Relaxed point defects in Zr6C5 (C2/m)

Each is one defect in a periodic cell, named by the atoms that it adds and removes. Nearby atoms may have rearranged, and its site needn't be the most stable one. Unless it was free, the lattice is the bulk crystal's, which may come from another functional.

Ga in place of one C atom (C24GaZr30), relaxed in r2SCAN:
55
Lattice="-7.7243 0 5.4513 -6.7404 -5.0006 -5.4518 -13.4807 -20.0025 -10.9036" pbc="T T T"
Zr -19.169 -23.242 -15.124
Ga -21.186 -23.376 -13.628
C -18.291 -21.652 -13.634
Zr -17.411 -19.991 -12.223
Zr -23.202 -23.242 -12.132
Zr -20.111 -21.626 -12.138
C -25.048 -23.29 -10.902
C -22.163 -21.668 -10.871
C -19.245 -19.987 -10.87
C -16.382 -18.313 -10.937
Zr -15.52 -16.625 -9.666
Zr -21.105 -19.989 -9.585
Zr -12.436 -14.997 -9.606
Zr -24.117 -21.703 -9.537
Zr -18.318 -18.27 -9.544
C -20.227 -18.338 -8.174
C -17.34 -16.651 -8.171
C -11.557 -13.329 -8.184
Zr -22.114 -18.255 -6.794
Zr -19.239 -16.702 -6.816
Zr -13.437 -13.274 -6.786
Zr -10.551 -11.754 -6.808
Zr -16.455 -14.997 -6.746
C -21.204 -20.018 -5.493
C -21.193 -16.668 -5.482
C -18.308 -14.98 -5.451
C -9.646 -9.986 -5.482
C -15.417 -13.318 -5.443
C -12.52 -11.711 -5.419
Zr -17.399 -13.255 -4.117
Zr -14.51 -11.757 -4.088
Zr -11.479 -9.99 -4.13
Zr -8.713 -8.274 -4.115
Zr -5.833 -6.728 -4.106
C -16.391 -11.669 -2.731
C -10.593 -8.328 -2.717
C -7.705 -6.695 -2.724
Zr -3.833 -3.268 -1.357
Zr -15.51 -9.988 -1.317
Zr -12.476 -8.255 -1.332
Zr -9.576 -6.727 -1.343
Zr -12.618 -5.009 -1.311
Zr -6.768 -5.119 -1.165
C -14.457 -8.317 -0.007
C -11.567 -6.684 0.001
C -8.671 -5.016 0.044
C -5.769 -3.311 0.036
C -2.89 -1.71 -0.029
Zr -1.902 -0.119 1.168
Zr -10.516 -5.009 1.313
Zr -7.761 -3.253 1.344
Zr -4.859 -1.753 1.359
C -9.648 -3.336 2.724
C -6.743 -1.668 2.734
Zr -8.625 -1.756 4.09
